Relaxed surfaces of Ti8CO4 (P-4m2)

Miller indices refer to the conventional cell with roughly a = 4.2 Å, c = 8.5 Å. A slab's termination, or an adsorbate's site, needn't be the most stable one. Unless it was free, the lattice is the bulk crystal's, which may come from another functional.

A (101) slab (3 C, 12 O and 24 Ti atoms), relaxed in r2SCAN+rVV10 with the first 13 atoms held:
39
Lattice="4.2213 0 0 0 9.3515 0 0 0 25.073" pbc="T T F"
Ti 0 4.566 11.117
O 2.111 4.588 11.128
Ti 2.111 9.269 11.13
Ti 0 1.77 12.068
Ti 2.111 6.494 12.092
C 0 3.635 13.011
Ti 2.111 3.656 13.022
Ti 0 8.305 13.008
O 2.111 8.311 13.011
O 0 0.814 13.949
Ti 2.111 0.775 13.93
Ti 0 5.5 13.954
O 2.111 5.503 13.956
O 2.111 6.777 7.385
Ti 0 6.649 7.529
Ti 2.111 1.766 7.552
Ti 0 3.526 8.408
Ti 2.111 8.371 8.484
Ti 0 0.733 9.114
C 0 5.478 9.131
Ti 2.111 5.525 9.15
O 2.111 0.888 9.34
O 0 2.636 10.209
Ti 2.111 2.735 10.183
O 2.111 7.343 10.229
Ti 0 7.387 10.17
Ti 0 2.688 14.904
O 2.111 2.68 14.863
Ti 2.111 7.357 14.876
Ti 2.111 4.622 15.875
Ti 0 9.267 15.91
Ti 0 6.504 16.647
Ti 2.111 1.889 16.727
O 2.111 6.394 16.811
C 0 1.743 16.892
Ti 0 3.603 17.545
Ti 2.111 8.222 17.461
O 2.111 3.627 17.705
O 0 8.144 17.712

A (111) slab (8 C, 32 O and 64 Ti atoms), relaxed in r2SCAN+rVV10:
104
Lattice="5.9699 0 0 0 17.7246 0 0 0 25.9421" pbc="T T F"
Ti 1.479 7.355 7.585
Ti 4.471 16.174 7.588
O 5.924 2.951 7.653
Ti 5.812 13.682 8.048
O 4.473 0.348 8.082
Ti 0.095 4.829 8.089
Ti 2.844 4.902 8.098
O 1.468 9.258 8.057
Ti 2.936 13.674 8.237
Ti 4.45 2.252 8.646
C 0.046 15.656 8.638
C 3.029 6.856 8.651
O 5.953 6.86 8.704
Ti 1.435 11.124 8.662
O 2.964 15.719 8.729
Ti 1.506 2.423 8.77
Ti 4.397 11.268 8.972
Ti 2.927 17.702 9.428
O 1.49 4.343 9.528
Ti 2.948 8.794 9.461
Ti 5.928 8.818 9.473
O 4.493 13.226 9.526
Ti 5.922 17.607 9.478
O 2.99 1.896 10.141
Ti 4.51 6.373 10.085
Ti 1.509 15.234 10.111
Ti 1.512 6.318 10.196
O 0.026 10.751 10.168
Ti 4.506 15.17 10.191
Ti 3.063 3.842 10.802
Ti 0.062 12.687 10.83
Ti 0.042 3.888 10.931
O 4.455 8.282 10.87
Ti 3.015 12.761 10.909
O 1.489 17.161 10.854
Ti 4.49 1.393 11.519
Ti 1.519 10.255 11.542
Ti 1.51 1.4 11.552
O 3.012 5.85 11.56
C 0.008 5.859 11.57
Ti 4.525 10.244 11.595
O 0.032 14.698 11.559
C 2.999 14.73 11.583
O 4.49 3.358 12.253
Ti 0.006 7.81 12.288
Ti 2.997 7.856 12.296
O 1.52 12.22 12.257
Ti 0.013 16.72 12.28
Ti 3.002 16.687 12.272
Ti 4.488 5.319 12.946
Ti 1.515 14.177 12.949
O 0.003 0.914 12.964
Ti 1.503 5.368 12.996
O 2.988 9.773 12.978
Ti 4.5 14.235 12.993
Ti 0.012 2.831 13.646
Ti 2.991 2.877 13.654
O 1.505 7.329 13.689
Ti 0.017 11.724 13.67
Ti 2.998 11.692 13.662
O 4.504 16.191 13.685
Ti 1.54 0.443 14.347
Ti 4.504 0.432 14.4
O 0.027 4.838 14.382
C 2.993 4.828 14.372
Ti 1.505 9.294 14.423
Ti 4.495 9.287 14.39
C 0.014 13.682 14.359
O 3.017 13.714 14.383
Ti 3.027 6.799 15.011
Ti 0.03 15.65 15.033
O 1.47 2.405 15.072
Ti 0.079 6.845 15.14
O 4.474 11.251 15.088
Ti 3.047 15.724 15.112
Ti 4.497 4.369 15.746
O 0.005 8.791 15.801
Ti 1.521 13.241 15.751
Ti 4.494 13.178 15.832
O 3.01 17.66 15.774
Ti 1.525 4.314 15.857
O 4.475 6.344 16.415
O 1.508 15.185 16.416
Ti 2.944 1.869 16.469
Ti 5.933 1.893 16.481
Ti 5.911 10.71 16.514
Ti 2.938 10.805 16.465
Ti 1.412 17.144 16.97
O 2.968 3.827 17.238
Ti 4.491 8.264 17.172
O 5.949 12.693 17.213
C 0.044 3.831 17.291
Ti 1.465 8.435 17.296
C 3.031 12.756 17.304
Ti 4.42 17.288 17.28
Ti 5.921 14.738 17.705
Ti 5.829 5.785 17.844
O 4.453 1.429 17.885
Ti 3.079 5.858 17.853
O 1.488 10.339 17.86
Ti 2.827 14.73 17.895
O 2.939 7.736 18.289
Ti 4.464 3.332 18.357
Ti 1.486 12.238 18.354

A (201) slab (6 C, 24 O and 48 Ti atoms), relaxed in r2SCAN+rVV10 with the first 32 atoms held:
78
Lattice="4.2213 0 0 0 17.2146 0 0 0 26.4798" pbc="T T F"
Ti 2.111 0.519 10.945
Ti 0 9.081 10.933
O 2.111 9.085 10.934
Ti 0 2.486 11.442
O 2.111 2.492 11.444
Ti 2.111 11.106 11.446
Ti 2.111 4.465 11.943
O 0 4.507 11.954
Ti 0 13.118 11.955
Ti 0 6.514 12.461
O 2.111 6.537 12.467
C 0 15.144 12.467
Ti 2.111 15.168 12.473
Ti 2.111 8.609 12.991
Ti 0 17.17 12.98
O 2.111 17.174 12.981
Ti 2.111 1.981 13.492
Ti 0 10.576 13.489
O 2.111 10.582 13.49
Ti 0 3.993 14.001
O 0 12.597 14
Ti 2.111 12.555 13.989
C 0 6.019 14.513
Ti 2.111 6.043 14.519
Ti 0 14.604 14.507
O 2.111 14.627 14.513
Ti 0 8.045 15.026
O 2.111 8.05 15.027
Ti 2.111 16.698 15.037
Ti 0 1.451 15.535
O 2.111 1.457 15.536
Ti 2.111 10.071 15.538
O 2.111 3.708 7.372
Ti 2.111 12.089 7.516
Ti 0 3.744 7.596
O 0 5.732 7.691
Ti 2.111 5.608 7.998
Ti 0 14.129 7.98
O 2.111 7.701 8.247
C 0 16.168 8.165
Ti 0 7.598 8.498
Ti 2.111 16.216 8.497
O 2.111 0.975 8.843
Ti 0 0.894 8.933
Ti 2.111 9.602 8.977
Ti 0 11.493 9.248
Ti 2.111 2.964 9.337
O 2.111 11.608 9.462
Ti 0 5.036 9.914
O 0 13.586 9.942
Ti 2.111 13.603 9.865
C 0 7.061 10.44
Ti 2.111 7.086 10.428
O 2.111 15.647 10.442
Ti 0 15.699 10.413
O 0 3.489 16.047
Ti 0 12.028 16.024
Ti 2.111 3.413 16.051
O 2.111 5.464 16.541
C 0 14.083 16.522
Ti 0 5.527 16.596
Ti 2.111 14.141 16.581
Ti 2.111 7.594 17.124
Ti 0 16.126 17.134
O 2.111 16.174 17.135
Ti 2.111 0.998 17.483
Ti 0 9.63 17.493
O 2.111 9.537 17.669
Ti 0 2.913 18.02
Ti 2.111 11.521 17.957
O 0 11.499 18.287
Ti 0 13.535 18.437
Ti 2.111 4.993 18.512
O 2.111 13.469 18.75
C 0 4.843 18.763
Ti 0 6.838 18.965
Ti 2.111 15.445 18.987
O 2.111 6.918 19.08

A (311) slab (8 C, 32 O and 64 Ti atoms), relaxed in r2SCAN+rVV10 with the first 39 atoms held:
104
Lattice="9.3515 0 0 -3.6349 12.063 0 0 0 25.5629" pbc="T T F"
Ti 1.865 0.594 10.972
O 0.037 6.63 10.97
Ti 4.765 6.605 10.979
O 6.581 5.744 11.301
Ti 1.884 5.755 11.297
Ti 4.785 11.766 11.304
Ti -0.954 4.884 11.622
O -2.719 10.89 11.631
Ti 1.946 10.895 11.63
O 0.953 3.98 11.96
Ti 5.623 3.983 11.959
Ti -0.859 10.009 11.961
C 3.811 10.012 11.96
Ti 2.859 3.077 12.297
O 7.483 3.101 12.288
Ti 5.676 9.128 12.29
Ti -0.021 2.226 12.615
O 4.676 2.216 12.619
Ti 2.88 8.237 12.623
Ti 6.492 1.355 12.94
Ti 0.041 7.367 12.948
O 4.727 7.362 12.95
Ti 3.717 0.454 13.277
O 8.399 0.452 13.278
C 1.906 6.483 13.278
Ti 6.587 6.48 13.279
Ti 3.77 5.599 13.608
Ti -2.681 11.611 13.615
O 1.943 11.636 13.606
Ti 0.974 4.709 13.941
O -0.865 10.75 13.937
Ti 3.79 10.76 13.933
O 2.821 3.833 14.268
Ti 7.487 3.838 14.266
Ti 0.952 9.89 14.258
C 0 2.954 14.596
Ti 4.682 2.952 14.597
Ti -1.823 8.989 14.595
O 2.858 8.986 14.596
Ti 4.831 10.109 7.541
O -2.772 9.231 7.595
Ti 1.993 9.378 7.785
C 3.767 8.443 7.854
O 1.128 2.158 8.069
Ti -0.997 8.656 8.143
Ti 5.686 2.426 8.324
O 7.412 1.5 8.36
O 4.637 0.685 8.543
Ti 5.629 7.672 8.463
Ti 2.891 1.625 8.557
Ti -0.106 0.904 8.701
Ti 2.933 6.776 8.812
O 4.723 5.872 8.905
Ti 0.015 5.985 9.043
Ti 2.785 11.911 8.972
C 1.849 5.036 9.137
Ti 0.139 11.063 9.327
O 4.74 11.091 9.302
Ti 6.487 5.077 9.404
Ti 3.728 4.203 9.618
Ti -2.689 10.201 9.567
O 1.969 10.101 9.672
Ti 0.993 3.289 9.89
O -0.868 9.342 10.028
Ti 3.872 9.265 9.974
Ti 7.45 2.397 10.289
Ti 0.93 8.414 10.298
O 2.796 2.419 10.367
C -0.024 1.511 10.615
Ti -1.84 7.547 10.63
Ti 4.669 1.464 10.65
O 2.834 7.539 10.673
Ti 1.898 2.039 14.922
O 0.066 8.063 14.944
Ti 4.746 8.089 14.955
O 6.632 7.163 15.184
Ti 8.44 1.174 15.257
Ti 1.93 7.136 15.348
O 0.928 0.239 15.546
Ti 5.58 0.337 15.553
Ti -0.91 6.268 15.692
C 3.799 11.49 15.89
O 0.959 5.365 16.009
Ti 5.664 5.405 15.954
Ti -0.843 11.413 15.99
Ti 2.876 4.506 16.19
Ti 5.619 10.6 16.269
O 7.536 4.553 16.389
Ti 0 3.605 16.454
Ti 2.917 9.692 16.592
O 4.699 3.715 16.691
Ti 6.52 2.806 16.757
Ti 0.102 8.753 16.852
Ti 3.793 1.908 17.017
Ti 6.525 7.997 16.972
O 4.748 8.902 17.045
C 1.928 8.018 17.274
Ti 1.013 0.969 17.395
O 8.487 1.995 17.371
Ti 3.759 7.177 17.371
Ti 7.392 0.277 17.672
O 5.599 1.161 17.662
O 2.827 0.397 17.908
Ti 0.891 11.419 17.928

A (111) slab (4 C, 16 O and 32 Ti atoms), relaxed in r2SCAN+rVV10 with the first 17 atoms held:
52
Lattice="5.9699 0 0 2.9849 8.8623 0 0 0 25.934" pbc="T T F"
Ti 1.492 2.414 11.556
Ti 4.477 2.427 11.56
C 2.985 6.852 11.558
O 5.97 6.852 11.558
Ti 2.985 0.001 12.277
O 1.492 4.377 12.258
Ti 2.985 8.819 12.262
O 2.985 1.918 12.963
Ti 7.462 6.326 12.955
Ti 4.477 6.371 12.971
Ti 2.985 3.834 13.649
Ti 5.97 3.879 13.664
O 4.477 8.321 13.668
Ti 1.492 1.421 14.37
Ti 4.477 1.409 14.366
O 2.985 5.846 14.368
C 5.97 5.846 14.368
Ti 4.444 8.346 7.576
Ti 5.807 5.847 8.03
O 1.462 1.387 8.054
Ti 2.936 5.823 8.206
C 5.999 7.821 8.624
Ti 1.442 3.262 8.663
O 2.948 7.858 8.711
Ti 4.411 3.431 8.941
Ti 2.939 0.914 9.443
Ti 5.915 0.966 9.456
O 4.476 5.385 9.506
Ti 7.461 7.392 10.1
O 5.985 2.892 10.161
Ti 4.484 7.325 10.177
Ti 6.016 4.837 10.807
O 4.447 0.449 10.861
Ti 2.992 4.892 10.885
Ti 5.998 7.809 15.004
O 4.457 3.393 15.066
Ti 3.046 7.852 15.113
Ti 7.473 5.376 15.742
O 5.967 0.931 15.778
Ti 4.501 5.32 15.843
Ti 2.929 2.914 16.434
O 7.454 7.348 16.403
Ti 5.904 2.849 16.484
Ti 4.48 0.401 17.158
O 5.943 4.815 17.231
Ti 1.454 0.546 17.265
C 3.024 4.837 17.271
O 1.483 2.444 17.826
Ti 2.835 6.79 17.832
Ti 6.062 6.851 17.843
Ti 1.487 4.339 18.341
O 5.919 8.733 18.271

A (112) slab (5 C, 20 O and 40 Ti atoms), relaxed in r2SCAN+rVV10 with the first 18 atoms held:
65
Lattice="5.9699 0 0 0 10.2601 0 0 0 26.8473" pbc="T T F"
O 4.477 0.742 12.205
C 0 3.313 12.21
O 2.985 3.313 12.21
O 4.477 5.884 12.214
O 0 8.443 12.21
Ti 4.477 2.425 13.41
Ti 1.492 2.464 13.438
Ti 0 5.013 13.426
Ti 1.492 7.569 13.42
Ti 4.477 7.58 13.427
Ti 0 10.098 13.394
Ti 2.985 10.137 13.422
Ti 2.985 5.051 13.453
O 0 1.576 14.637
C 2.985 1.576 14.637
O 1.492 4.148 14.642
O 2.985 6.706 14.637
O 1.492 9.265 14.633
O 4.517 4.016 7.541
O 2.966 6.863 7.578
C 5.933 6.915 7.561
Ti 4.451 5.861 8.282
Ti 0.068 3.36 8.505
Ti 1.465 6.03 8.462
Ti 1.591 0.823 8.621
Ti 2.99 3.378 8.552
Ti 0.023 8.529 8.603
Ti 2.971 8.535 8.572
Ti 4.501 0.674 8.708
C 2.994 5.056 9.737
O 5.958 5.069 9.748
O 1.511 2.501 9.76
O 1.465 7.605 9.806
O 2.978 10.168 9.82
Ti 5.947 1.625 10.942
Ti 2.994 1.6 10.976
Ti 1.497 4.154 10.967
Ti 4.502 4.193 11.006
Ti 2.963 6.735 11.004
Ti 5.921 6.795 11.028
Ti 1.473 9.343 11.008
Ti 4.447 9.29 11.025
Ti 2.977 3.277 15.818
Ti 2.969 8.377 15.84
Ti 1.503 0.683 15.861
Ti 4.499 0.751 15.892
Ti 0.005 3.265 15.889
Ti 1.48 5.865 15.875
Ti 4.447 5.85 15.89
Ti 0.015 8.388 15.873
O 5.943 4.947 17.033
O 4.437 2.462 17.115
O 4.452 7.557 17.079
C 0.026 10.092 17.106
O 2.985 10.142 17.109
Ti 5.908 6.608 18.178
Ti 2.848 6.776 18.159
Ti 4.478 9.246 18.16
Ti 0.031 1.53 18.28
Ti 4.559 4.099 18.332
Ti 1.473 4.219 18.313
Ti 3.026 1.603 18.397
Ti 1.506 9.371 18.364
O 2.961 3.41 19.191
O 1.524 0.811 19.318

A (105) slab (7 C, 28 O and 56 Ti atoms), relaxed in r2SCAN+rVV10 with the first 32 atoms held:
91
Lattice="4.2213 0 0 0 22.6963 0 0 0 25.2057" pbc="T T F"
Ti 0 9.293 10.861
Ti 2.111 20.661 10.911
Ti 0 2.637 11.246
O 2.111 2.639 11.252
C 0 13.987 11.252
Ti 2.111 13.996 11.275
O 0 7.329 11.633
Ti 2.111 7.313 11.593
Ti 0 18.681 11.644
O 2.111 18.683 11.648
Ti 2.111 0.679 12.034
Ti 0 12.016 12.006
O 2.111 12.024 12.028
Ti 0 5.368 12.413
Ti 2.111 16.736 12.463
C 0 10.062 12.804
Ti 2.111 10.07 12.827
Ti 0 21.407 12.798
O 2.111 21.41 12.804
Ti 2.111 3.387 13.145
O 0 3.403 13.185
Ti 0 14.756 13.196
O 2.111 14.757 13.2
Ti 0 8.09 13.558
O 2.111 8.099 13.58
Ti 2.111 19.449 13.586
Ti 0 1.442 13.965
Ti 2.111 12.81 14.015
C 0 6.136 14.356
Ti 2.111 6.145 14.379
Ti 0 17.482 14.35
O 2.111 17.484 14.356
O 2.111 1.056 7.45
Ti 0 0.988 7.551
Ti 2.111 12.307 7.585
Ti 0 17.017 7.847
C 0 21.767 7.939
Ti 2.111 5.701 8.015
O 2.111 10.338 7.963
Ti 0 10.45 8.292
Ti 2.111 21.863 8.254
O 2.111 3.787 8.416
O 0 15.191 8.5
Ti 0 3.868 8.743
Ti 2.111 15.187 8.655
O 2.111 19.946 8.936
Ti 0 19.963 8.92
Ti 2.111 8.61 8.991
Ti 0 13.275 9.25
Ti 2.111 1.961 9.31
C 0 17.936 9.625
Ti 0 6.607 9.665
O 2.111 6.639 9.705
Ti 2.111 18.043 9.664
Ti 2.111 11.225 9.979
O 0 11.267 10.128
Ti 0 22.644 10.064
O 2.111 22.625 10.101
Ti 2.111 4.612 10.472
Ti 0 15.971 10.469
O 2.111 16.002 10.523
O 2.111 10.838 14.706
Ti 2.111 22.112 14.717
O 0 22.162 14.749
Ti 0 10.814 14.761
O 2.111 4.148 15.051
Ti 0 4.165 15.115
Ti 2.111 15.502 15.185
Ti 2.111 8.869 15.656
Ti 0 20.145 15.713
O 2.111 13.515 15.9
C 0 2.242 16.019
Ti 2.111 2.245 16.062
Ti 0 13.52 16.074
Ti 2.111 18.192 16.18
Ti 0 6.903 16.277
O 2.111 6.946 16.382
O 0 18.194 16.413
Ti 0 0.198 16.587
Ti 2.111 11.544 16.578
O 2.111 0.307 16.745
Ti 0 16.222 16.849
Ti 2.111 5.016 16.881
Ti 0 9.757 17.325
O 2.111 9.831 17.533
Ti 2.111 21.203 17.451
C 0 21.108 17.577
Ti 0 3.451 17.671
Ti 2.111 14.32 17.676
O 2.111 3.342 17.906
O 0 14.568 17.91

A (104) slab (6 C, 24 O and 48 Ti atoms), relaxed in r2SCAN+rVV10 with the first 33 atoms held:
78
Lattice="4.2213 0 0 0 18.8347 0 0 0 27.8018" pbc="T T F"
Ti 0 7.435 12.023
O 2.111 7.438 12.029
O 0 12.143 12.022
Ti 2.111 12.124 11.983
Ti 0 16.844 12.007
O 2.111 16.855 12.029
Ti 2.111 2.751 12.074
Ti 0 0.838 12.967
O 2.111 0.84 12.971
Ti 2.111 5.548 12.97
Ti 0 10.252 12.961
C 0 14.963 12.964
Ti 2.111 14.973 12.985
Ti 0 3.65 13.893
O 2.111 3.653 13.899
Ti 2.111 8.339 13.854
O 0 8.358 13.892
Ti 0 13.06 13.878
O 2.111 13.071 13.899
Ti 2.111 17.802 13.944
Ti 2.111 1.764 14.84
Ti 0 6.468 14.831
C 0 11.178 14.834
Ti 0 15.889 14.837
O 2.111 15.89 14.841
Ti 2.111 11.189 14.856
Ti 2.111 4.555 15.724
Ti 0 9.276 15.748
O 0 4.574 15.762
O 2.111 9.286 15.769
Ti 2.111 14.017 15.815
Ti 0 18.701 15.763
O 2.111 18.703 15.769
Ti 0 2.569 7.515
O 0 0.644 8.139
Ti 2.111 0.804 8.445
C 0 3.845 9.026
Ti 2.111 3.552 9.261
Ti 0 17.804 9.323
O 0 15.85 10.005
Ti 0 1.756 10.078
O 2.111 1.78 10.241
O 2.111 11.011 10.159
Ti 2.111 15.97 10.236
Ti 0 11.224 10.315
Ti 2.111 6.446 10.373
Ti 0 4.605 10.992
O 2.111 4.56 11.076
Ti 0 14.119 11.124
C 0 18.745 11.112
Ti 2.111 18.718 11.118
Ti 2.111 9.376 11.205
O 2.111 12.109 16.639
Ti 0 2.678 16.692
C 0 7.396 16.709
Ti 0 12.154 16.695
Ti 2.111 16.679 16.671
Ti 2.111 7.466 16.754
Ti 0 14.858 17.536
O 0 0.698 17.639
Ti 2.111 0.733 17.567
O 2.111 5.478 17.566
Ti 0 5.48 17.654
Ti 2.111 10.286 17.714
O 2.111 15.032 17.83
Ti 2.111 13.075 18.389
Ti 0 8.314 18.6
O 2.111 8.359 18.644
C 0 3.621 18.689
Ti 2.111 3.619 18.752
Ti 0 1.726 19.254
Ti 2.111 6.455 19.346
Ti 0 11.281 19.29
O 2.111 1.621 19.426
O 2.111 11.488 19.62
Ti 0 4.998 20.237
Ti 2.111 9.596 20.188
O 2.111 4.842 20.466

A (311) slab (8 C, 32 O and 64 Ti atoms), relaxed in r2SCAN+rVV10 with the first 42 atoms held:
104
Lattice="9.3515 0 0 -3.6349 12.063 0 0 0 25.9004" pbc="T T F"
Ti 1.865 0.594 10.972
O 0.037 6.63 10.97
Ti 4.765 6.605 10.979
O 6.581 5.744 11.301
Ti 1.884 5.755 11.297
Ti 4.785 11.766 11.304
Ti -0.954 4.884 11.622
O -2.719 10.89 11.631
Ti 1.946 10.895 11.63
O 0.953 3.98 11.96
Ti 5.623 3.983 11.959
Ti -0.859 10.009 11.961
C 3.811 10.012 11.96
Ti 2.859 3.077 12.297
O 7.483 3.101 12.288
Ti 5.676 9.128 12.29
Ti -0.021 2.226 12.615
O 4.676 2.216 12.619
Ti 2.88 8.237 12.623
Ti 6.492 1.355 12.94
Ti 0.041 7.367 12.948
O 4.727 7.362 12.95
Ti 3.717 0.454 13.277
O 8.399 0.452 13.278
C 1.906 6.483 13.278
Ti 6.587 6.48 13.279
Ti 3.77 5.599 13.608
Ti -2.681 11.611 13.615
O 1.943 11.636 13.606
Ti 0.974 4.709 13.941
O -0.865 10.75 13.937
Ti 3.79 10.76 13.933
O 2.821 3.833 14.268
Ti 7.487 3.838 14.266
Ti 0.952 9.89 14.258
C 0 2.954 14.596
Ti 4.682 2.952 14.597
Ti -1.823 8.989 14.595
O 2.858 8.986 14.596
Ti 1.865 2.071 14.926
O 0.037 8.107 14.924
Ti 4.765 8.082 14.934
Ti 4.833 10.074 7.522
O -2.766 9.208 7.594
C 3.771 8.421 7.849
Ti 2.01 9.377 7.776
Ti -0.985 8.633 8.143
O 7.436 1.504 8.325
Ti 5.708 2.397 8.282
O 4.646 0.655 8.534
Ti 5.636 7.65 8.467
Ti 2.901 1.572 8.599
Ti -0.117 0.87 8.752
Ti 2.925 6.764 8.807
O 4.718 5.855 8.904
Ti 0.011 5.95 9.044
Ti 2.823 11.913 8.978
C 1.848 5.002 9.119
O 4.796 11.082 9.272
Ti 6.485 5.054 9.404
Ti 0.147 11.047 9.36
Ti 3.719 4.187 9.59
Ti -2.673 10.167 9.591
O 1.979 10.099 9.657
Ti 1.002 3.298 9.99
O -0.855 9.318 10.028
Ti 3.875 9.267 9.965
Ti 7.463 2.417 10.265
Ti 0.941 8.408 10.3
O 2.815 2.41 10.379
C -0.026 1.508 10.623
Ti 4.679 1.47 10.638
Ti -1.84 7.536 10.629
O 2.844 7.534 10.666
O 6.644 7.164 15.184
Ti 8.452 1.172 15.267
Ti 1.912 7.168 15.335
O 0.943 0.242 15.544
Ti 5.565 0.349 15.564
Ti -0.907 6.271 15.697
C 3.787 11.497 15.899
O 0.955 5.368 16.002
Ti 5.66 5.418 15.951
Ti -0.813 11.395 16.016
Ti 2.87 4.521 16.186
Ti 5.627 10.603 16.22
O 7.544 4.561 16.391
Ti 0.006 3.596 16.461
Ti 6.516 2.823 16.73
O 4.695 3.737 16.683
Ti 2.852 9.769 16.703
Ti 0.081 8.796 16.822
Ti 3.771 1.936 17.008
Ti 6.517 8.023 16.96
O 4.727 8.928 17.033
C 1.895 8.02 17.241
Ti 3.739 7.211 17.349
Ti 1.006 0.939 17.406
O 8.468 1.977 17.363
Ti 7.431 0.205 17.731
O 5.628 1.239 17.666
O 2.835 0.401 17.93
Ti 1.014 11.566 18.06
O 2.747 10.838 18.479

A (103) slab (5 C, 20 O and 40 Ti atoms), relaxed in r2SCAN+rVV10 with the first 22 atoms held:
65
Lattice="4.2213 0 0 0 15.166 0 0 0 27.4841" pbc="T T F"
Ti 2.111 4.004 12.041
Ti 0 11.558 11.995
Ti 2.111 6.89 12.584
Ti 0 14.457 12.559
O 2.111 14.47 12.579
Ti 2.111 9.769 13.117
Ti 0 2.216 13.163
O 2.111 2.218 13.166
O 0 9.793 13.153
Ti 0 5.121 13.735
O 2.111 5.124 13.74
C 0 12.707 13.74
Ti 2.111 12.721 13.76
Ti 0 8.033 14.318
Ti 2.111 0.48 14.363
Ti 2.111 3.366 14.907
Ti 0 10.932 14.882
O 2.111 10.945 14.902
Ti 2.111 6.244 15.44
O 0 6.268 15.476
Ti 0 13.857 15.485
O 2.111 13.86 15.489
Ti 0 3.322 7.534
O 0 1.507 8.38
Ti 2.111 1.679 8.669
C 0 4.749 8.89
O 2.111 11.954 9.075
Ti 2.111 4.493 9.153
Ti 0 12.191 9.23
Ti 0 0.002 9.713
Ti 2.111 7.461 9.9
Ti 0 2.807 10.202
O 2.111 2.841 10.336
Ti 2.111 10.497 10.366
Ti 2.111 13.313 10.647
Ti 0 5.734 10.744
O 2.111 5.686 10.844
O 0 13.384 10.803
C 0 1.073 11.428
Ti 0 8.658 11.427
O 2.111 8.675 11.4
Ti 2.111 1.057 11.476
O 2.111 1.555 16.097
C 0 9.185 16.068
Ti 2.111 9.255 16.098
Ti 0 1.637 16.172
Ti 0 4.511 16.645
Ti 2.111 12.166 16.748
Ti 0 7.399 17.239
O 2.111 7.39 17.154
Ti 2.111 14.91 17.167
Ti 2.111 2.698 17.768
Ti 0 10.301 17.849
O 0 2.695 17.877
O 2.111 10.355 17.857
Ti 0 13.287 18.248
C 0 5.693 18.501
Ti 2.111 5.704 18.573
O 2.111 13.514 18.558
Ti 2.111 8.568 18.802
Ti 0 3.908 19.337
Ti 2.111 11.7 19.305
O 2.111 3.819 19.51
Ti 0 7.252 19.873
O 2.111 7.123 20.126
